Monoclinic IrAuS4 from first principles

The starting structure is a guess, made by putting other elements into another crystal's structure, and relaxing or resizing it with learned potentials.

HSE06: hybrid DFT (our DFT code), gave the structure
r2SCAN: meta-GGA DFT (our DFT code), relaxed for itself
MACE-MPA-0: machine-learned potential, relaxed for itself

Computing times, on virtual CPUs of a shared AMD EPYC server
Method | k-points | One run
HSE06 (our DFT code) | 6×7×4 | 56 s on 2 CPUs
HSE06 (VASP) | 4×4×3 | not given
r2SCAN (our DFT code) | 6×7×4 | 39 s on 1 CPU
TPSS (Quantum ESPRESSO) | 6×7×4 | not given
TASK (GPAW) | 6×7×4 | not given
ωB97X (VASP) | 3×4×2 | not given
MACE-MPA-0 | n/a | under 1 s on 1 CPU
One run is the wall time to compute the 6-atom cell from scratch, at fixed geometry with those k-points, plus any analysis of its bands, orbitals and charges, which differs between methods. Semilocal runs correct the energies, forces and stresses of HSE06 (VASP) for a coarse k-mesh, and a single run's time leaves them out.

Spin-orbit coupling is left out of the properties listed below, though the crystal holds Ir. The formation energy's elemental references include the S8 molecule.

The crystal is monoclinic (P2/m). Its primitive cell in JSON:
{"lattice_angstrom": [[4.5344, 0.0, -0.0046], [0.0, 3.5506, 0.0], [-0.1292, 0.0, 7.0213]], "species": ["S", "S", "S", "S", "Ir", "Au"], "fractional": [[0.3124, 0.0, 0.4093], [0.6876, 0.0, 0.5907], [0.1905, 0.5, 0.8158], [0.8095, 0.5, 0.1842], [0.0, 0.5, 0.5], [0.0, 0.0, 0.0]]}

Property | Method and value
Band gap (eV) | HSE06 gives 1.15, r2SCAN gives 0.62
Formation energy (eV/atom) | HSE06 gives −0.316, r2SCAN gives −0.351, MACE-MPA-0 gives −0.194
Volume per atom (Å³) | HSE06 gives 18.84, r2SCAN gives 18.95, MACE-MPA-0 gives 19.23
Bulk modulus (GPa) | MACE-MPA-0 gives 57
Harmonic-mean electron mass (m_e) | HSE06 gives 0.473

In HSE06 the gap is indirect. ωB97X typically makes a semiconductor's gap 4.2 eV too wide. The hybrid ωB97X in the program VASP disagrees on the band gap, giving 5.53 eV. PBEsol in our DFT code disagrees on the band gap, giving 0.31 eV.

At 0 K, PBEsol in our DFT code finds no imaginary vibration at the zone centre.